Relaxed structures: P21/m HfTe3(001) on P4/nmm AcOCl(001)

3 cells of HfTe3(001) on 4 of AcOCl(001), with [100] along [110]; the film is strained by +1.7% and +1.6% in the plane and −0.7% along its normal. The learned potential PET-MAD placed the film on the substrate, for up to three pairs of terminations. DFT then relaxed up to 6 Å on each side of the interface, with the rest of the substrate held and the rest of the film rigid, and the same atoms of each slab alone.

The strained slab of P21/m HfTe3(001) alone (12 Hf and 36 Te atoms), relaxed in r2SCAN+rVV10:
48
Lattice="4.2392 4.2392 0 -8.4783 8.4783 0 0 0 30.24" pbc="T T F"
Te 0.065 4.326 6.8
Te 2.011 6.288 6.798
Te -2.761 7.152 6.801
Te -0.816 9.114 6.797
Te -5.587 9.979 6.8
Te -3.641 11.94 6.798
Hf 2.452 3.896 8.494
Hf -0.374 6.722 8.494
Hf -3.2 9.548 8.494
Te 0.33 1.771 9.604
Te -2.496 4.597 9.604
Te -5.322 7.423 9.604
Te 1.039 5.309 10.634
Te -1.787 8.135 10.634
Te -4.613 10.961 10.634
Hf -1.083 3.182 11.752
Hf -3.909 6.008 11.752
Hf -6.736 8.834 11.752
Te -0.669 0.818 13.449
Te 1.352 2.753 13.381
Te -3.495 3.644 13.449
Te -1.474 5.579 13.381
Te -6.321 6.471 13.449
Te -4.3 8.405 13.381
Te 1.014 5.258 16.771
Te -1.812 8.084 16.771
Te -4.638 10.911 16.771
Te -0.982 3.312 16.85
Te -3.808 6.138 16.85
Te -6.634 8.964 16.85
Hf 1.45 2.888 18.477
Hf -1.376 5.714 18.477
Hf -4.202 8.54 18.477
Te -0.68 0.762 19.593
Te -3.506 3.588 19.593
Te -6.332 6.414 19.593
Te 0.036 4.301 20.632
Te -2.79 7.127 20.632
Te -5.616 9.953 20.632
Hf -2.098 2.168 21.753
Hf -4.924 4.994 21.753
Hf -7.75 7.82 21.753
Te 0.32 1.756 23.397
Te 2.573 4.017 23.438
Te -2.506 4.582 23.397
Te -0.253 6.844 23.438
Te -5.332 7.408 23.397
Te -3.079 9.67 23.438
